Relaxed structures: CuZn(110) on Hf-ended SrHfO3(101) (orthorhombic perovskite structure)

The metal film is strained to fit the substrate, and the learned potential PET-MAD placed it. DFT then relaxed the substrate's upper half and the film's two nearest planes, with the rest of the film rigid.

The strained film alone (24 Cu and 24 Zn atoms), relaxed in r2SCAN+rVV10:
48
Lattice="0 -8.1393 0 8.1563 0 0 0 0 30.2569" pbc="T T F"
Zn 0.108 -6.114 18.139
Zn 2.816 -6.114 18.107
Zn 5.541 -6.115 18.126
Zn 0.105 -2.045 18.14
Zn 2.822 -2.045 18.12
Zn 5.551 -2.045 18.116
Cu 1.473 -4.078 18.427
Cu 4.185 -4.076 18.421
Cu 6.898 -4.083 18.426
Cu 1.473 -0.012 18.427
Cu 4.184 -0.015 18.422
Cu 6.898 -0.007 18.426
Cu 1.47 -6.121 20.403
Cu 4.163 -6.12 20.361
Cu 6.898 -6.121 20.394
Cu 1.467 -2.051 20.397
Cu 4.196 -2.05 20.369
Cu 6.894 -2.051 20.403
Zn 0.105 -4.086 20.513
Zn 2.827 -4.079 20.517
Zn 5.537 -4.098 20.511
Zn 0.105 -0.017 20.513
Zn 2.827 -0.023 20.516
Zn 5.537 -0.003 20.511
Zn 0.104 -6.13 22.626
Zn 2.823 -6.13 22.626
Zn 5.542 -6.13 22.626
Cu 1.463 -4.096 22.626
Cu 4.182 -4.096 22.626
Cu 6.901 -4.096 22.626
Zn 0.104 -2.061 22.626
Zn 2.823 -2.061 22.626
Zn 5.542 -2.061 22.626
Cu 1.463 -0.026 22.626
Cu 4.182 -0.026 22.626
Cu 6.901 -0.026 22.626
Cu 1.463 -6.13 24.681
Cu 4.182 -6.13 24.681
Cu 6.901 -6.13 24.681
Zn 0.104 -4.096 24.681
Zn 2.823 -4.096 24.681
Zn 5.542 -4.096 24.681
Cu 1.463 -2.061 24.681
Cu 4.182 -2.061 24.681
Cu 6.901 -2.061 24.681
Zn 0.104 -0.026 24.681
Zn 2.823 -0.026 24.681
Zn 5.542 -0.026 24.681

The substrate's slab alone (12 Hf, 36 O and 12 Sr atoms), relaxed in r2SCAN+rVV10:
60
Lattice="0 -8.1393 0 8.1563 0 0 0 0 30.2569" pbc="T T F"
O 6.045 -7.808 5.519
O 6.045 -4.402 5.519
O 2.281 -3.724 5.5
O 2.281 -0.348 5.5
Sr 0.369 -2.035 5.574
Sr 4.061 -2.036 5.59
Sr 4.154 -6.105 5.717
Sr 7.92 -6.105 5.688
O 1.788 -6.105 7.154
O 0.062 -3.698 7.348
O 0.062 -0.373 7.348
O 5.749 -2.035 7.35
Hf 2.1 -8.119 7.498
Hf 2.1 -4.091 7.498
Hf 6.171 -4.058 7.513
Hf 6.171 -0.013 7.513
O 4.136 -7.763 7.739
O 4.136 -4.447 7.739
O 6.572 -6.105 7.79
O 2.399 -2.035 7.832
Sr 0.141 -2.035 9.475
Sr 4.247 -2.035 9.549
O 1.866 -7.838 9.585
O 1.866 -4.372 9.585
O 6.409 -3.755 9.592
O 6.409 -0.316 9.592
Sr 4.013 -6.105 9.701
Sr 8.139 -6.105 9.743
O 5.948 -6.104 11.267
O 4.13 -3.784 11.391
O 1.767 -2.034 11.365
O 4.131 -0.284 11.391
Hf 2.083 -4.062 11.611
Hf 6.18 -4.064 11.605
Hf 2.083 -0.006 11.611
Hf 6.18 -0.004 11.605
O 0.053 -7.83 11.862
O 2.426 -6.104 11.901
O 0.053 -4.377 11.862
O 6.386 -2.034 12.009
O 5.926 -7.823 13.66
O 5.925 -4.379 13.66
O 2.293 -3.724 13.673
Sr 4.247 -2.034 13.676
O 2.293 -0.345 13.673
Sr 0.014 -6.103 13.838
Sr 0.102 -2.034 13.752
Sr 4.054 -6.103 13.876
O 2.031 -6.103 15.449
O 0.045 -4.026 15.396
O 6.15 -2.033 15.4
O 0.045 -0.04 15.395
Hf 6.146 -8.102 15.587
Hf 6.145 -4.102 15.588
Hf 2.103 -4.004 15.608
Hf 2.103 -0.063 15.608
O 4.123 -8.089 15.781
O 4.123 -4.116 15.782
O 6.286 -6.102 15.916
O 2.033 -2.033 16.039

The strained film alone (24 Cu and 24 Zn atoms), relaxed in r2SCAN+rVV10:
48
Lattice="0 -8.1393 0 8.1563 0 0 0 0 30.2569" pbc="T T F"
Zn 2.372 -6.337 17.903
Zn 5.091 -6.337 17.903
Zn 7.81 -6.337 17.903
Zn 2.372 -2.268 17.903
Zn 5.091 -2.268 17.903
Zn 7.81 -2.268 17.903
Cu 1.013 -4.303 18.189
Cu 3.732 -4.303 18.189
Cu 6.451 -4.303 18.189
Cu 1.013 -0.233 18.189
Cu 3.732 -0.233 18.189
Cu 6.451 -0.233 18.189
Cu 1.013 -6.34 20.197
Cu 3.732 -6.34 20.197
Cu 6.451 -6.34 20.197
Cu 1.013 -2.27 20.197
Cu 3.732 -2.27 20.197
Cu 6.451 -2.27 20.197
Zn 2.372 -4.304 20.292
Zn 5.091 -4.304 20.292
Zn 7.81 -4.304 20.292
Zn 2.372 -0.234 20.292
Zn 5.091 -0.234 20.292
Zn 7.81 -0.234 20.292
Zn 2.373 -6.335 22.399
Zn 5.092 -6.335 22.399
Zn 7.811 -6.335 22.399
Cu 1.014 -4.3 22.399
Cu 3.732 -4.3 22.399
Cu 6.451 -4.3 22.399
Zn 2.373 -2.265 22.399
Zn 5.092 -2.265 22.399
Zn 7.811 -2.265 22.399
Cu 1.014 -0.231 22.399
Cu 3.732 -0.231 22.399
Cu 6.451 -0.231 22.399
Cu 1.014 -6.335 24.454
Cu 3.732 -6.335 24.454
Cu 6.451 -6.335 24.454
Zn 2.373 -4.3 24.454
Zn 5.092 -4.3 24.454
Zn 7.811 -4.3 24.454
Cu 1.014 -2.265 24.454
Cu 3.732 -2.265 24.454
Cu 6.451 -2.265 24.454
Zn 2.373 -0.231 24.454
Zn 5.092 -0.231 24.454
Zn 7.811 -0.231 24.454
